Relaxed surfaces of Hf7SnO15 (P21)

Miller indices refer to the conventional cell with roughly a = 5.1 Å, b = 5.2 Å, c = 21.1 Å, beta = 96.6°. A slab's termination, or an adsorbate's site, needn't be the most stable one. Unless it was free, the lattice is the bulk crystal's, which may come from another functional.

A (001) slab (14 Hf, 30 O and 2 Sn atoms), relaxed in r2SCAN:
46
Lattice="5.0771 0 0 0 5.2006 0 0 0 35.9102" pbc="T T F"
Sn 2.716 2.659 7.755
O 1.336 3.795 8.766
O 1.77 1.225 8.972
O 3.758 3.394 9.446
Hf 0.39 2.4 9.994
Hf 2.496 4.917 10.211
O 4.224 0.815 10.498
O 0.967 3.824 11.34
O 1.446 1.291 11.567
O 3.284 4.245 12.132
Hf 4.94 0.182 12.475
Hf 2.096 2.791 12.948
O 3.797 1.685 13.213
O 0.522 3.929 13.911
O 1.022 1.244 14.16
O 2.842 3.467 14.818
Hf 4.548 2.357 15.122
Hf 1.657 4.965 15.549
O 3.369 0.858 15.839
O 0.101 3.836 16.528
O 0.597 1.319 16.767
O 2.403 4.305 17.449
Hf 4.111 0.2 17.739
Hf 1.236 2.8 18.171
O 2.943 1.705 18.461
O 4.75 3.92 19.143
O 0.169 1.236 19.383
O 1.978 3.459 20.071
Hf 3.69 2.364 20.361
Hf 0.799 4.958 20.788
O 2.505 0.867 21.092
O 4.325 3.844 21.75
O 4.824 1.328 21.999
O 1.55 4.286 22.698
Hf 3.251 0.191 22.962
Hf 0.407 2.782 23.435
O 2.063 1.645 23.779
O 3.901 3.892 24.343
O 4.38 1.224 24.57
O 1.123 3.416 25.412
Hf 2.851 2.317 25.699
Hf 4.957 5.001 25.917
O 1.588 0.794 26.464
O 3.577 3.825 26.939
O 4.01 1.194 27.144
Sn 2.631 0.059 28.155

A (11-3) slab (56 Hf, 120 O and 8 Sn atoms), relaxed in r2SCAN with the first 74 atoms held:
184
Lattice="7.268 0 0 -1.6929 23.0035 0 0 0 28.8474" pbc="T T F"
O 1.419 10.431 11.931
Hf 1.672 15.718 11.894
O 6.13 0.139 12.038
O 1.37 2.783 12.147
Hf 0.73 19.032 12.147
O 0.362 6.699 12.209
Hf 2.582 21.901 12.215
O 0.677 21.165 12.266
O -0.158 14.743 12.389
Hf 4.14 18.71 12.531
O -1.235 19.455 12.502
Hf -1.296 21.607 12.612
O 3.172 6.143 12.734
O 2.271 17.5 12.723
Hf 6.741 2.022 12.84
Hf 1.32 4.896 12.902
O 5.663 8.766 12.865
O 6.683 4.165 12.955
Hf 2.871 1.722 13.235
O 4.772 2.46 13.185
O 5.085 16.862 13.216
Hf 4.713 4.604 13.302
O -0.011 12.156 13.329
O 4.083 20.849 13.296
O 1.011 0.485 13.409
Hf 3.767 8.033 13.534
O 3.681 10.216 13.618
Hf 5.651 10.798 13.649
Hf -0.085 7.713 13.923
O 1.806 8.479 13.873
Hf 1.71 10.656 13.896
O 1.959 15.097 13.908
O 2.137 22.933 13.927
O 2.816 3.837 13.994
O 5.321 6.477 14.108
O 1.035 19.122 14.162
Sn 0.117 14.083 14.438
Sn 3.747 13.917 14.514
O 0.874 5.933 14.615
O -0.131 9.828 14.685
O 3.864 18.609 14.65
Hf 1.921 17.253 14.848
O -0.908 21.233 14.785
O 7.035 2.139 14.855
O 2.125 12.518 14.866
O 0.024 16.625 14.854
Hf 5.393 17.167 15.225
O 5.141 11.881 15.262
O 2.584 1.589 15.37
Hf 0.728 0.347 15.546
O 5.091 4.232 15.478
O 4.083 8.149 15.54
Hf 4.451 20.482 15.479
O 4.398 22.615 15.597
O 3.564 16.192 15.72
O 2.486 20.904 15.833
Hf 4.118 0.053 15.943
Hf 0.593 20.16 15.862
O -0.375 7.593 16.065
O -1.276 18.949 16.054
Hf 3.194 3.472 16.172
Hf 5.041 6.346 16.234
O 2.116 10.215 16.196
O 3.136 5.615 16.286
O 1.225 3.909 16.516
O 1.539 18.312 16.547
Hf 6.592 3.172 16.566
Hf 1.166 6.054 16.633
O 0.536 22.299 16.627
O 4.732 1.934 16.741
O 3.711 13.606 16.66
Hf 0.22 9.482 16.865
O 0.134 11.665 16.949
Hf 2.105 12.247 16.98
O 0.999 16.474 7.46
Sn 3.742 9.965 7.723
O -0.104 13.98 7.804
O 3.877 15.968 7.861
Hf 1.741 14.79 8.061
O -1.07 18.539 8.187
O 5.284 22.247 8.185
O 3.485 13.448 8.327
Hf 5.32 14.491 8.405
O 0.871 21.642 8.639
O 4.072 5.16 8.848
Hf 4.364 17.717 8.806
O 4.166 19.857 8.779
O 4.897 1.388 8.896
Hf -1.119 20.616 8.863
O 2.133 10.521 8.962
O 2.338 18.207 8.983
O 3.95 8.413 9.142
Hf 0.424 17.421 9.104
O 6.842 4.513 9.341
O 4.856 10.837 9.287
O 5.913 16.197 9.392
Hf 2.266 20.246 9.399
Hf 3.084 0.586 9.501
O 2.887 2.73 9.453
O 1.067 1.089 9.626
Hf 4.85 3.508 9.598
O 1.771 7.187 9.618
Hf 6.438 0.276 9.771
O 1.431 15.453 9.855
O 0.409 19.476 10.039
Hf 0.995 3.161 10.092
O -0.147 8.673 10.117
O 2.911 22.09 10.144
Sn 3.671 12.367 10.21
Hf 3.517 6.298 10.332
Hf 0.023 6.418 10.253
Hf 1.838 9.173 10.299
O 5.417 13.826 10.282
Hf 5.231 9.158 10.585
O -1.569 21.474 10.612
O 6.418 2.371 10.731
O 5.394 6.93 10.704
O 1.625 4.984 10.84
O 4.5 17.678 10.815
Sn 0.032 12.261 11.117
O 4.374 4.385 11.305
O 0.19 17.192 11.302
Hf 5.45 15.768 11.45
O 2.661 19.822 11.445
O 3.234 0.693 11.506
O 3.392 8.522 11.529
O 5.619 11.049 11.64
O 3.569 15.178 11.641
O 5.675 16.105 16.938
Hf 3.608 9.123 17.197
O 5.512 9.934 17.228
Hf 5.444 12.104 17.175
O 0.356 1.385 17.314
O 6.525 5.278 17.368
O 1.761 7.935 17.47
O 4.846 20.809 17.483
Sn 3.824 15.578 17.737
Sn 0.121 15.579 17.836
O 3.911 18.188 17.934
O 4.668 7.368 17.989
O 0.331 20.024 18.035
O 3.575 11.248 18.062
O 2.774 22.768 18.078
O 3.491 3.641 18.19
Hf 5.688 18.948 18.349
O 5.995 13.892 18.354
Hf 2.149 18.83 18.511
O 6.275 3.033 18.672
O 1.68 13.157 18.743
Hf 0.919 21.976 18.667
O 1.498 5.687 18.78
O 0.536 9.605 18.899
Hf 4.45 1.84 18.997
O -0.714 17.248 19.144
O 2.553 1.029 19.165
Hf 4.348 21.674 19.19
Hf 0.538 1.539 19.289
Hf -0.336 4.876 19.385
O 3.332 8.964 19.363
O 2.399 20.691 19.444
O -0.943 22.39 19.381
O 5.763 11.607 19.499
Hf 1.504 7.73 19.682
O 5.994 0.737 19.908
Hf 3.054 4.502 19.917
O -0.398 6.951 19.915
O 1.831 17.584 19.917
O 5.111 19.957 19.906
O 5.029 5.314 20.001
Hf 4.846 7.412 19.96
Hf 3.984 10.723 20.047
O 1.064 3.499 20.146
Hf 5.935 13.469 20.281
O 3.916 2.892 20.605
O 3.027 6.647 20.598
Hf 1.875 13.264 20.604
O 0.336 14.807 20.585
Hf 0.077 10.331 20.662
O 2.204 11.25 20.776
O 3.979 13.287 20.81
O 5.404 9.398 20.85
Sn 0.217 16.997 21.003
O 1.027 8.792 21.322
O 0.06 12.369 21.332

A (110) slab (42 Hf, 90 O and 6 Sn atoms), relaxed in r2SCAN with the first 62 atoms held:
138
Lattice="7.268 0 0 1.6792 21.1629 0 0 0 26.4843" pbc="T T F"
O 7.117 12.356 11.121
Hf 4.713 1.902 11.318
O 0.362 4.265 11.344
O 3.536 8.842 11.287
Hf 2.408 18.253 11.286
O 3.415 6.149 11.383
Hf 1.747 12.912 11.412
O 3.172 3.527 11.544
Hf 5.797 17.807 11.497
O 8.714 20.159 11.523
O 2.816 0.9 11.566
O 3.389 11.566 11.68
Hf 5.218 12.659 11.704
O 8.128 14.883 11.69
O 3.908 16.815 11.742
O 4.263 19.431 11.717
O 3.69 14.201 11.878
O 5.672 8.435 12.813
O 5.321 3.172 12.913
O 5.663 5.777 12.898
O 1.419 7.686 12.861
O 5.091 0.547 13.061
O 0.874 2.453 13.103
Hf 3.767 4.815 13.142
O 6.412 19.088 13.088
Sn 7.294 9.834 13.163
Sn 3.663 10.016 13.174
O 5.506 11.16 13.187
O 6.185 16.45 13.236
Hf 7.183 4.35 13.334
O 5.817 13.838 13.276
O 1.962 18.354 13.282
Hf 4.873 20.712 13.313
O 1.364 13.043 13.41
Hf 4.277 15.461 13.493
Hf 8.271 20.261 13.519
O 1.806 5.048 13.651
Hf 7.687 14.996 13.678
O 2.904 20.935 13.823
O 2.311 15.666 14.005
O 3.681 6.699 14.246
O 3.136 1.384 14.426
Hf 5.651 7.198 14.548
O 4.224 17.285 14.604
Hf 5.041 2.053 14.725
Hf 1.71 6.956 14.699
O 3.57 12.061 14.742
Hf 1.166 1.607 14.939
O 7.257 8.547 14.908
Hf 6.129 17.957 14.907
O 4.083 3.97 14.965
O 7.137 5.854 15.004
Hf 5.468 12.617 15.033
Hf 2.251 17.511 15.118
O 5.167 19.863 15.144
O 6.537 0.604 15.187
O 6.893 3.231 15.165
O 7.11 11.271 15.301
Hf 1.672 12.364 15.325
O 4.581 14.588 15.311
O 7.984 19.135 15.337
O 7.629 16.52 15.363
O 3.395 12.93 7.269
O 6.988 12.136 7.719
Hf 5.248 13.49 7.892
Hf 1.553 13.129 8.079
O 4.578 15.29 8.123
O 7.411 14.665 8.22
O 4.721 8.033 9.247
O 1.573 3.617 9.309
O 1.946 6.106 9.329
Sn 3.63 9.853 9.312
Sn 7.238 10.592 9.375
O 1.394 0.827 9.466
O 1.632 9.062 9.504
O 1.699 11.745 9.506
O 2.669 19.497 9.527
O 4.455 2.871 9.58
Hf 7.42 5.186 9.666
O 5.365 5.418 9.685
O 2.176 14.184 9.716
O 2.431 16.736 9.731
O 5.502 18.725 9.716
Hf 3.457 4.582 9.801
O 4.903 13.279 9.779
Hf 8.563 21.031 9.816
O 4.812 0.126 9.936
Hf 7.894 15.763 9.901
Hf 3.971 15.399 10
Hf 4.55 20.43 9.96
O 5.907 15.965 10.45
O 7.191 6.975 10.659
Hf 1.89 7.574 10.836
O 6.719 1.633 10.877
Hf 1.359 2.337 10.941
Hf 5.159 7.294 10.947
O 7.767 17.616 11.019
O 7.369 13.893 15.48
O 1.85 2.825 16.505
O 5.177 7.518 16.474
O 2.172 8.062 16.459
O 1.976 5.455 16.621
O 1.945 10.74 16.621
Sn 7.371 9.738 16.735
O 2.929 18.777 16.691
O 1.444 0.234 16.75
O 4.801 2.267 16.752
Hf 7.46 4.389 16.77
Sn 3.709 9.635 16.793
O 2.536 16.254 16.825
O 5.844 18.046 16.937
O 5.016 12.749 17.049
O 2.159 13.68 16.978
Hf 8.01 15.196 16.957
Hf 8.574 20.323 17.034
Hf 3.648 4.065 17.053
Hf 4.127 14.462 17.218
Hf 4.688 19.91 17.238
O 5.561 4.917 17.255
O 6.577 20.717 17.325
O 6.049 15.303 17.511
Hf 2.112 6.922 18.096
Hf 5.318 6.748 18.195
Hf 1.503 1.774 18.253
Hf 4.782 1.249 18.401
Hf 2.592 17.589 18.411
O 6.827 0.885 18.479
O 0.444 3.473 18.496
O 3.586 5.592 18.538
O 7.383 6.723 18.492
O 3.721 8.114 18.65
Hf 5.841 16.986 18.572
O 8.642 19.153 18.637
O 3.355 2.789 18.709
O 7.939 16.517 18.682
O 2.981 0.28 18.752
O 4.062 15.978 18.871
O 4.402 18.548 18.897

A (11-1) slab (42 Hf, 90 O and 6 Sn atoms), relaxed in r2SCAN with the first 53 atoms held:
138
Lattice="7.268 0 0 -1.8675 21.1795 0 0 0 25.9787" pbc="T T F"
Hf 3.462 5.362 11.049
O 3.908 17.7 10.968
O 4.42 3.454 11.146
O -0.151 13.2 11.118
O 5.352 6.104 11.242
O 0.86 15.788 11.247
Hf 1.747 13.798 11.31
O 1.37 1.568 11.43
O -0.04 7.833 11.547
O 3.69 15.147 11.548
Hf 5.218 13.598 11.641
Hf 6.741 0.628 11.849
Hf 1.93 8.376 11.759
O 3.389 12.517 11.804
Hf 5.256 8.164 11.949
O 3.536 9.766 11.882
O -0.856 20.169 11.906
Hf 2.871 0.219 12.129
O 1.962 19.48 12.222
O 4.772 0.935 12.314
O 3.415 7.13 12.438
O -1.083 17.596 12.502
O 6.683 2.627 12.632
O 0.362 5.266 12.721
Hf 1.32 3.337 12.812
Hf 4.277 16.665 12.924
O 3.172 4.573 13.045
O 5.817 15.029 12.989
Hf 4.713 2.934 13.1
Hf 0.419 16.238 13.187
O 1.364 14.269 13.256
O 5.506 12.375 13.358
O 2.311 16.954 13.394
O 2.816 1.989 13.515
O 5.672 9.626 13.455
Sn 3.663 11.246 13.541
O 1.419 8.896 13.631
Sn 0.026 11.064 13.561
O 4.224 18.652 13.708
O 7.035 0.106 13.799
Hf -1.139 19.366 13.89
O 5.663 7.022 13.994
O 0.716 20.601 14.114
Hf 2.251 18.963 14.175
Hf 3.767 6.116 14.399
O 5.321 4.458 14.454
O 0.361 18.028 14.586
Hf -0.085 5.69 14.667
O 3.57 13.529 14.736
O 0.874 3.782 14.764
O 1.806 6.432 14.861
Hf 5.468 14.126 14.928
O 4.581 16.116 14.865
O 3.352 13.118 7.209
O -0.38 8.751 7.731
Hf 5.208 13.835 7.713
O 4.523 15.614 7.667
O 3.234 7.797 7.816
O 0.143 14.979 7.831
O 4.944 1.482 7.882
O -0.336 12.436 7.873
Hf 1.535 13.45 7.985
O 1.06 0.918 8.211
Hf 3.163 0.536 8.348
O 2.686 20.123 8.297
Hf 5.329 7.673 8.358
Hf 1.384 7.917 8.564
O -1.663 19.452 8.642
Hf 4.51 21.084 8.631
O -0.277 6.588 8.875
O 2.939 2.44 9.036
O 2.433 17.272 8.971
O 4.158 5.035 9.095
Hf 4.919 3.201 9.237
O 6.842 4.01 9.377
O 2.163 14.716 9.407
Hf 0.611 16.352 9.352
Hf 3.953 16.02 9.549
Hf 0.987 2.547 9.622
O 1.712 12.179 9.614
O 4.899 13.872 9.611
Sn -0.24 11.317 9.685
O -1.379 16.685 9.748
O 6.44 1.558 9.946
O 1.743 9.396 9.858
O 4.97 8.565 9.99
Sn 3.481 10.801 9.971
O 0.495 18.36 10.048
Hf 2.394 19.038 10.185
O 1.315 21.033 10.157
O 1.94 6.719 10.29
Hf -1.471 18.677 10.487
O 4.183 20.294 10.534
Hf 0.027 5.706 10.732
O 1.64 4.149 10.84
O 5.04 1.841 15.077
O 0.121 15.487 15.137
O 3.697 8.086 15.262
Hf 5.596 8.852 15.355
O 0.103 10.065 15.437
O -0.126 12.862 15.368
Hf 1.716 13.924 15.396
O 2.937 20.441 15.493
Hf 3.171 0.895 15.596
Hf 1.716 8.499 15.675
O -1.452 19.745 15.85
Hf 6.579 0.558 15.87
O 1.201 1.231 15.985
O 2.551 17.991 16.053
O -0.184 7.507 16.18
O 3.071 2.863 16.341
O 4.06 5.573 16.315
O 4.832 10.369 16.292
Hf 0.748 17.005 16.401
Hf 4.975 3.594 16.532
O 6.813 4.898 16.571
Hf 1.077 3.27 16.706
O 2.081 12.494 16.737
O 2.154 15.518 16.743
Hf 4.142 16.334 16.784
O 5.021 14.609 16.864
O -1.2 17.18 16.961
O 6.537 2.343 17.069
O 2.061 9.888 17.055
Sn 0.288 11.396 17.135
O 3.393 0.1 17.402
Hf 2.624 19.629 17.391
Sn 3.551 11.174 17.708
Hf -1.422 19.061 17.666
O 4.441 20.649 17.714
O 2.016 7.185 17.797
O 0.682 18.662 17.805
Hf 0.184 6.295 17.881
O 4.068 18.115 18.124
O 1.499 4.683 18.165
Hf 3.71 5.911 18.182
O 4.424 4.109 18.368
O 5.565 6.676 18.573

A (11-2) slab (42 Hf, 90 O and 6 Sn atoms), relaxed in r2SCAN with the first 60 atoms held:
138
Lattice="7.268 0 0 1.8538 21.8098 0 0 0 27.0005" pbc="T T F"
Hf 2.871 1.015 11.4
O 1.419 9.821 11.442
O 2.865 21.575 11.384
O 4.772 1.751 11.463
O 6.683 3.472 11.497
O 4.581 17.145 11.461
Hf 1.32 4.202 11.557
O 3.172 5.46 11.581
O 3.57 14.572 11.763
O 5.683 20.947 11.81
Hf 4.713 3.852 11.907
Hf 5.468 15.193 11.853
O 7.411 16.563 11.865
O 5.663 8.032 12.111
Hf 1.672 15.051 12.212
O 2.638 19.136 12.399
O 2.816 2.989 12.473
O 7.11 14.012 12.553
Hf 3.767 7.206 12.66
O 5.321 5.58 12.99
Hf 7.183 6.831 12.996
Hf 7.998 18.288 12.97
O 7.035 1.179 13.066
O 1.806 7.595 13.063
O 3.681 9.35 13.076
O 7.257 11.312 13.087
Hf 5.651 9.921 13.195
O 2.271 16.685 13.304
Hf 4.14 17.911 13.299
O 0.874 4.965 13.408
Hf 1.71 9.743 13.418
O 6.033 18.651 13.385
O 7.945 20.378 13.412
O 2.584 0.557 13.49
Hf 2.582 21.112 13.474
O 5.085 15.98 13.694
Hf 5.972 20.762 13.822
O 5.091 3.153 14
O 7.137 8.804 14.072
O 1.959 14.13 14.109
O 4.083 19.908 14.382
Sn 3.747 12.871 14.527
Sn 7.385 13.047 14.477
Hf 3.194 2.295 14.57
O 4.083 7.014 14.66
O 2.125 11.435 14.661
O 4.732 0.689 14.897
Hf 6.592 1.938 14.914
O 1.225 2.675 14.977
O 3.136 4.396 15.011
O 5.141 10.744 14.955
O 8.303 18.068 14.975
Hf 5.041 5.126 15.07
O 6.893 6.384 15.094
O 0.283 0.061 15.324
O 7.292 15.496 15.277
Hf 1.166 4.776 15.421
Hf 1.921 16.117 15.366
O 3.864 17.487 15.378
O 2.116 8.956 15.624
Sn 3.702 10.661 7.405
O 4.861 9.029 7.944
O 1.84 9.948 7.871
O 7.03 13.816 8.027
O 8.208 16.347 7.978
O 3.822 15.756 8.309
Hf 1.618 14.582 8.368
O 1.992 7.105 8.642
Hf 5.199 14.232 8.726
O 3.296 13.224 8.842
O 6.149 18.315 8.987
O 5.405 6.584 9.167
Hf 7.445 6.37 9.278
O 1.552 4.799 9.548
Hf 1.96 9.005 9.538
Hf 4.328 17.418 9.474
O 3.385 0.247 9.601
Hf 3.479 5.832 9.584
O 7.257 8.386 9.632
O 3.66 10.404 9.677
Hf 7.645 17.104 9.729
O 2.303 17.862 9.744
O 4.117 19.545 9.732
Hf 5.238 8.803 9.806
O 5.865 15.794 9.838
O 4.423 4.128 9.945
O 8.089 21.342 9.872
Hf 6.09 20.361 9.952
O 1.321 15.049 10.206
Hf 2.221 19.868 10.412
O 5.436 13.259 10.497
O 3.525 7.813 10.561
O 1.311 2.184 10.651
Sn 3.552 12.189 10.763
Sn 7.341 11.791 10.958
O 7.651 19.004 10.958
Hf 6.778 1.351 11.069
O 7.544 6.107 11.207
O 5.734 10.467 11.191
Hf 5.474 16.009 15.874
O 6.305 20.107 15.877
O 6.528 3.901 16.04
O 3.474 14.923 16.051
Hf 7.526 8.017 16.227
Hf 4.475 19.206 16.332
O 1.871 6.472 16.463
O 5.581 8.558 16.542
O 3.378 2.051 16.594
Hf 3.676 7.713 16.611
Hf 2.148 10.755 16.567
Hf 5.385 10.568 16.8
O 3.779 12.128 16.812
Hf 7.92 18.669 16.804
O 5.909 17.788 16.935
O 6.263 1.459 16.977
O 4.795 5.9 16.952
O 7.469 10.426 17.002
O 2.561 19.542 17.001
Hf 4.443 0.161 17.078
O 1.497 16.954 17.185
O 4.384 21.176 17.203
Hf 2.35 21.629 17.295
O 5.627 14.724 17.389
O 1.425 4.141 17.464
O 3.609 9.679 17.494
O 7.836 20.774 17.825
Hf 6.914 3.163 17.966
Sn 3.813 14.134 17.963
O 7.661 7.574 18.153
Hf 2.983 2.59 18.446
O 4.94 3.496 18.391
O 1.034 1.71 18.508
Hf 1.513 5.945 18.495
O 3.334 7.005 18.619
O 3.951 0.996 18.883
Hf 4.755 5.417 18.854
O 6.845 5.058 19.106
O 2.957 4.594 19.474

A (11-1) slab (42 Hf, 90 O and 6 Sn atoms), relaxed in r2SCAN with the first 52 atoms held:
138
Lattice="7.268 0 0 -1.8675 21.1795 0 0 0 25.7778" pbc="T T F"
O 2.816 1.989 10.926
O 1.419 8.896 11.042
Sn 0.026 11.064 10.972
Sn 3.663 11.246 10.952
O 4.224 18.652 11.118
O 7.035 0.106 11.209
Hf -1.139 19.366 11.301
O 5.663 7.022 11.405
O 0.716 20.601 11.524
Hf 2.251 18.963 11.586
Hf 3.767 6.116 11.809
O 5.321 4.458 11.864
O 0.361 18.028 11.997
Hf -0.085 5.69 12.078
O 3.57 13.529 12.147
O 0.874 3.782 12.175
O 1.806 6.432 12.271
Hf 5.468 14.126 12.338
O 4.581 16.116 12.276
O 5.091 1.896 12.459
O 3.681 8.161 12.575
O 0.143 15.475 12.577
Hf 1.672 13.927 12.669
Hf 5.651 8.704 12.788
O -0.158 12.845 12.832
Hf 3.194 0.956 12.878
O -0.011 10.094 12.911
O 2.865 20.497 12.934
Hf 1.71 8.492 12.977
Hf 6.592 0.547 13.158
O 1.225 1.264 13.342
O -1.585 19.808 13.251
O -0.131 7.458 13.466
O 2.638 17.924 13.531
O 3.136 2.955 13.661
O 4.083 5.595 13.75
Hf 5.041 3.665 13.841
O 2.271 15.357 14.017
Hf 0.73 16.993 13.953
Hf 1.166 3.262 14.128
O -0.375 4.901 14.073
Hf 4.14 16.567 14.215
O 5.085 14.597 14.285
O 1.959 12.703 14.386
O -1.235 17.282 14.422
O 6.537 2.317 14.544
O 2.125 9.954 14.484
Sn 3.747 11.392 14.59
Sn 0.117 11.574 14.57
O 5.141 9.225 14.66
O 0.677 18.98 14.736
O 3.488 0.434 14.827
O 0.371 18.487 7.289
O 1.624 20.939 7.632
Hf 2.256 19.123 7.787
O 4.448 20.291 7.84
O 1.96 6.791 7.853
Hf -1.446 18.747 8.107
O 5.335 6.286 8.232
O 1.541 4.321 8.259
Hf 0.143 5.92 8.296
O -0.257 13.257 8.339
O 3.987 17.761 8.279
O 4.453 3.62 8.57
Hf 3.407 5.247 8.582
O 0.969 15.776 8.708
O -0.053 7.98 8.829
O 3.753 9.244 8.766
Hf 1.665 13.973 8.832
O 1.338 1.51 8.927
O 3.685 14.984 8.928
O 3.347 12.449 9.124
Hf 5.179 13.545 9.12
Hf 2.059 8.334 9.239
Hf 6.789 0.576 9.285
O -0.803 20.167 9.374
Hf 2.894 0.255 9.472
Hf 5.263 8.085 9.495
O 1.864 19.39 9.642
O 4.809 0.951 9.711
O -1.085 17.597 9.831
O 3.454 7.021 9.916
O 6.668 2.644 9.979
Hf 1.298 3.264 10.148
O 0.252 5.368 10.11
Hf 4.219 16.626 10.195
O 5.81 15.018 10.371
Hf 4.714 2.924 10.467
O 3.104 4.58 10.482
Hf 0.399 16.253 10.569
O 1.253 14.161 10.684
O 5.615 9.634 10.826
O 5.483 12.374 10.768
O 2.316 16.911 10.809
O 2.06 7.312 14.976
Hf 2.564 19.698 15.006
O 4.432 20.906 15.138
Hf -1.246 19.284 15.38
O 1.839 4.746 15.457
Hf 0.2 6.402 15.581
O 0.081 13.972 15.636
O 4.07 18.339 15.698
O 4.72 4.052 15.797
Hf 3.593 6.075 15.817
O 5.482 6.721 15.938
O 1.193 16.569 15.879
O 1.466 2.3 16.011
Hf 2.007 14.409 15.984
O 3.864 15.759 16.17
Hf 6.931 1.308 16.366
O 0.121 8.335 16.364
Hf 2.014 9.138 16.368
O 3.616 13.159 16.413
Hf 5.534 14.208 16.411
O 3.819 10.419 16.453
Hf 5.329 8.799 16.603
Hf 3.004 0.712 16.747
O -0.789 21.017 16.673
O 4.975 1.501 16.903
O 2.013 20.152 16.881
O 3.496 7.86 17.023
O -1 18.232 17.192
Hf 1.538 3.955 17.349
O 0.416 5.579 17.376
O 1.296 10.633 17.397
Hf 4.435 17.201 17.417
Hf 4.767 3.385 17.609
O 5.872 12.622 17.602
O 3.348 4.967 17.666
O -1.346 15.752 17.746
Hf 0.776 16.725 17.732
O 6.868 2.955 17.76
O 1.443 14.915 17.837
O 2.981 2.437 18.085
Sn 3.999 11.699 18.145
O 5.73 9.941 18.178
O 2.639 17.404 18.266
Sn -0.071 11.306 18.774

A (110) slab (42 Hf, 90 O and 6 Sn atoms), relaxed in r2SCAN with the first 46 atoms held:
138
Lattice="7.268 0 0 1.6792 21.1629 0 0 0 24.9278" pbc="T T F"
O 5.672 8.435 11.121
O 5.321 3.172 11.221
O 5.663 5.777 11.206
O 1.419 7.686 11.169
O 5.091 0.547 11.369
O 0.874 2.453 11.411
O 6.412 19.088 11.397
Hf 3.767 4.815 11.45
Sn 7.294 9.834 11.471
Sn 3.663 10.016 11.483
O 5.506 11.16 11.495
O 6.185 16.45 11.545
Hf 7.183 4.35 11.642
O 5.817 13.838 11.585
O 1.962 18.354 11.591
Hf 4.873 20.712 11.621
O 1.364 13.043 11.718
Hf 4.277 15.461 11.801
Hf 8.271 20.261 11.827
O 1.806 5.048 11.959
Hf 7.687 14.996 11.987
O 2.904 20.935 12.131
O 2.311 15.666 12.313
O 3.681 6.699 12.555
O 3.136 1.384 12.734
Hf 5.651 7.198 12.857
O 4.224 17.285 12.913
Hf 5.041 2.053 13.033
Hf 1.71 6.956 13.007
O 3.57 12.061 13.05
Hf 1.166 1.607 13.247
O 7.257 8.547 13.216
Hf 6.129 17.957 13.215
O 4.083 3.97 13.273
O 7.137 5.854 13.312
Hf 5.468 12.617 13.341
Hf 2.251 17.511 13.426
O 6.537 0.604 13.495
O 6.893 3.231 13.473
O 5.167 19.863 13.453
O 7.11 11.271 13.609
Hf 1.672 12.364 13.633
O 4.581 14.588 13.619
O 7.984 19.135 13.646
O 7.629 16.52 13.672
O 7.411 13.905 13.807
Sn 7.331 10.206 7.206
O 1.939 6.086 7.626
O 1.637 3.627 7.692
O 1.388 0.828 7.8
O 5.36 5.797 7.797
O 1.632 8.88 7.772
Sn 3.34 10.272 7.82
O 2.698 19.497 7.839
O 4.727 3.149 7.922
Hf 7.375 5.176 7.997
O 2.004 14.201 7.994
O 2.444 16.695 7.992
O 5.621 18.876 8.025
O 4.812 0.272 8.096
Hf 3.485 4.707 8.141
O 1.638 11.416 8.07
O 4.807 13.475 8.137
Hf 8.541 21.025 8.153
Hf 7.912 15.734 8.323
O 5.853 16.06 8.34
Hf 4.55 20.526 8.307
O 6.115 9.043 8.452
Hf 3.89 15.187 8.468
O 6.751 1.554 9.241
O 7.313 6.743 9.187
Hf 1.958 7.515 9.183
Hf 1.369 2.358 9.289
Hf 5.383 7.494 9.314
O 7.797 17.488 9.371
Hf 4.765 1.971 9.501
O 3.599 8.77 9.511
O 7.006 12.268 9.454
Hf 1.635 12.819 9.544
Hf 2.434 18.218 9.484
O 7.413 4.13 9.639
O 3.529 6.123 9.671
Hf 5.808 17.827 9.683
O 2.933 0.91 9.828
O 8.574 20.075 9.83
O 3.133 3.555 9.88
Hf 5.169 12.676 9.944
O 3.386 11.523 9.974
O 7.966 14.821 10.01
O 3.979 16.824 10.028
O 4.213 19.476 10.054
O 3.627 14.248 10.247
O 1.845 2.856 14.803
O 5.145 7.563 14.783
O 2.072 8.141 14.838
O 1.97 5.501 14.9
O 1.43 0.28 15.049
Sn 7.202 9.691 15.032
O 2.912 18.777 14.993
O 4.799 2.301 15.058
Hf 7.466 4.398 15.063
O 2.539 16.155 15.206
O 5.836 18.176 15.228
Hf 3.64 4.072 15.35
O 1.739 10.915 15.311
O 2.34 13.475 15.257
Hf 8.564 20.368 15.316
O 5.203 12.676 15.37
O 5.56 4.941 15.54
Sn 3.628 9.65 15.479
Hf 7.985 15.116 15.506
Hf 4.684 19.986 15.534
Hf 4.115 14.711 15.701
O 6.579 20.782 15.654
O 5.993 15.497 15.789
Hf 2.064 6.901 16.411
Hf 5.305 6.733 16.485
Hf 1.496 1.813 16.57
Hf 4.783 1.313 16.726
Hf 2.572 17.708 16.73
O 6.828 1.015 16.778
O 0.507 3.578 16.812
O 3.575 5.606 16.833
O 7.352 6.738 16.814
O 7.915 16.823 16.927
Hf 5.858 17.203 16.885
O 3.371 2.859 17.018
O 3.682 8.107 16.998
Hf 1.675 12.226 16.954
O 8.759 19.378 17
O 2.969 0.378 17.056
Hf 5.212 12.107 17.208
O 8.116 14.012 17.154
O 4.056 16.289 17.186
O 4.441 18.758 17.205
O 3.439 11.167 17.407
O 7.17 11.512 17.505
O 4.323 13.748 17.542
